Relaxed structures from a DFT study of F on C's site next to a vacancy of C in SiC (P63mc); 4H polytype, on the C site with 4 Si at 1.89 Å

They can include metastable forms, forms that only their symmetry keeps from distorting, and reference structures, such as a clean host or a free molecule. Many lattices were held, and may come from another functional. Learned potentials proposed many of the starting structures, and made any amorphous part.

A supercell with the defect (78 C, 1 F and 80 Si atoms, charge -1), relaxed in r2SCAN:
159
Lattice="-6.1558 10.6622 0 7.6948 -2.6655 -10.0772 -12.3116 -5.3311 0" pbc="T T T"
Si -4.641 -7.866 -10.068
Si -6.149 -5.354 -10.056
Si -7.696 -2.668 -10.07
Si -4.596 -2.691 -10.055
Si -9.242 0.031 -10.055
Si 1.539 2.682 -10.074
Si 0.008 5.365 -10.062
Si -2.925 -5.472 -10.048
C -6.159 -5.44 -8.207
C -7.687 -2.681 -8.183
C -1.566 -2.666 -8.18
C 1.496 -2.664 -8.191
C 4.522 -2.679 -8.19
C -4.657 -2.59 -8.174
C -9.248 0.05 -8.168
C -6.166 0.008 -8.191
C -3.08 0.014 -8.184
C -0.006 0.013 -8.192
C 3.055 0.005 -8.191
C -7.628 2.597 -8.223
C -4.597 2.663 -8.193
C -1.527 2.686 -8.19
C 1.54 2.691 -8.184
C -6.12 5.339 -8.214
C -3.081 5.326 -8.189
C 0.006 5.379 -8.173
F -3.509 -4.815 -7.779
Si -10.922 3.59 -7.778
Si -7.676 4.383 -7.758
Si -6.132 -3.634 -7.56
Si -0.023 -3.561 -7.555
Si -7.702 -0.88 -7.551
Si -1.538 -0.864 -7.556
Si 1.526 -0.887 -7.563
Si 4.598 -0.907 -7.575
Si -4.651 -0.844 -7.553
Si -6.131 1.768 -7.562
Si -3.064 1.794 -7.557
Si 0.005 1.796 -7.558
Si 3.075 1.779 -7.562
Si -4.612 4.436 -7.562
Si -3.128 7.102 -7.559
Si -9.211 1.879 -7.473
Si -1.533 4.467 -7.55
Si 1.538 4.48 -7.544
Si -0.081 7.162 -7.483
Si -3.139 -3.279 -7.426
C -7.729 4.45 -5.78
C -7.708 -6.248 -5.678
C -9.233 -3.565 -5.667
C -6.142 -3.59 -5.665
C -7.69 -0.907 -5.658
C -4.633 -0.878 -5.659
C -1.545 -0.881 -5.664
C 1.529 -0.891 -5.67
C -6.154 1.782 -5.667
C -3.077 1.781 -5.66
C 0 1.782 -5.665
C -10.783 4.334 -5.718
C -4.629 4.441 -5.668
C -1.551 4.438 -5.655
C -6.175 7.112 -5.663
C -3.104 7.102 -5.659
C -3.083 -3.501 -5.602
C -10.775 -0.888 -5.649
C -12.353 1.732 -5.586
C -9.204 1.743 -5.593
Si -6.133 -5.397 -5.092
Si 3.085 -0.018 -5.055
Si -7.697 2.679 -5.055
Si -9.278 5.293 -5.123
Si -6.188 5.324 -5.079
Si -10.767 -2.666 -5.04
Si -7.683 -2.691 -5.05
Si -4.64 -2.655 -5.013
Si -1.534 -2.648 -5.003
Si -9.221 -0.018 -5.019
Si -6.167 0.008 -5.035
Si -3.09 0.003 -5.042
Si -0.003 0.004 -5.046
Si -10.777 2.627 -5.011
Si -4.619 2.668 -5.039
Si -1.536 2.67 -5.031
Si -3.092 5.33 -5.034
Si -0.013 5.305 -5.001
Si -4.633 7.997 -5.035
Si -1.558 7.978 -5.02
C -9.22 -5.352 -3.175
C -10.759 -2.678 -3.155
C -7.684 -2.681 -3.158
C -3.091 -0.004 -3.163
C -0.006 0.004 -3.167
C -7.688 2.679 -3.155
C -4.615 2.668 -3.15
C -12.303 5.305 -3.175
C -9.237 5.326 -3.191
C -6.168 5.331 -3.173
C -4.625 -2.664 -3.139
C -12.308 -0.034 -3.109
C -9.231 -0.016 -3.135
C -6.163 0.002 -3.148
C -13.856 2.65 -3.135
C -10.771 2.638 -3.121
C -1.528 2.672 -3.143
C -3.085 5.33 -3.146
C -7.688 8.01 -3.126
C -4.63 8.002 -3.144
Si -10.755 -4.463 -2.557
Si -7.681 -4.464 -2.538
Si -12.282 -1.81 -2.468
Si -9.22 -1.792 -2.521
Si -6.156 -1.777 -2.519
Si -3.082 -1.774 -2.513
Si -13.848 0.871 -2.505
Si -10.77 0.87 -2.5
Si -7.699 0.893 -2.521
Si -4.622 0.891 -2.52
Si -1.554 0.892 -2.54
Si -15.389 3.539 -2.521
Si -12.308 3.538 -2.518
Si -9.235 3.556 -2.528
Si -6.155 3.562 -2.521
Si -3.073 3.554 -2.512
Si -10.773 6.206 -2.54
Si -7.703 6.22 -2.53
Si -4.627 6.223 -2.519
Si -6.155 8.91 -2.49
C -10.73 -4.5 -0.706
C -1.587 0.906 -0.685
C -9.19 -1.777 -0.634
C -6.137 -1.771 -0.632
C -13.836 0.862 -0.613
C -10.766 0.88 -0.608
C -7.701 0.894 -0.621
C -4.63 0.895 -0.626
C -15.378 3.522 -0.635
C -12.308 3.545 -0.621
C -9.229 3.563 -0.626
C -6.153 3.568 -0.625
C -3.07 3.562 -0.625
C -13.838 6.209 -0.636
C -10.767 6.217 -0.636
C -7.691 6.24 -0.625
C -4.621 6.238 -0.617
C -9.234 8.891 -0.622
C -6.157 8.942 -0.58
C -12.234 -1.839 -0.536
Si -7.661 -2.666 -0.017
Si -9.237 -0.009 -0.002
Si -6.163 0.003 -0.001
Si -3.092 0.004 0.001
Si -13.844 2.647 0
Si -10.768 2.666 0.001
Si -7.692 2.675 -0.005
Si -4.613 2.674 0
Si -15.375 5.286 -0.023
Si -12.302 5.325 -0.005
Si -9.226 5.343 -0.004
Si -10.765 7.995 -0.003
